Relaxed crystal structures

CuCrTeO6 (Pc), relaxed in r2SCAN+U:
{"group": "Pn", "cell": {"a": 4.559, "b": 4.527, "c": 9.062, "beta": 91.82}, "sites": [["Cu", "2a", 0, 0.2538, 0], ["Cr", "2a", -0.0025, 0.2441, 0.332], ["Te", "2a", -0.005, 0.2559, 0.6664], ["O", "2a", 0.1807, 0.4398, 0.4966], ["O", "2a", 0.8163, 0.0505, 0.5009], ["O", "2a", 0.1934, 0.4863, 0.8194], ["O", "2a", 0.8086, 0.0569, 0.8281], ["O", "2a", 0.192, 0.4477, 0.1689], ["O", "2a", 0.8106, 0.0215, 0.1795]]}
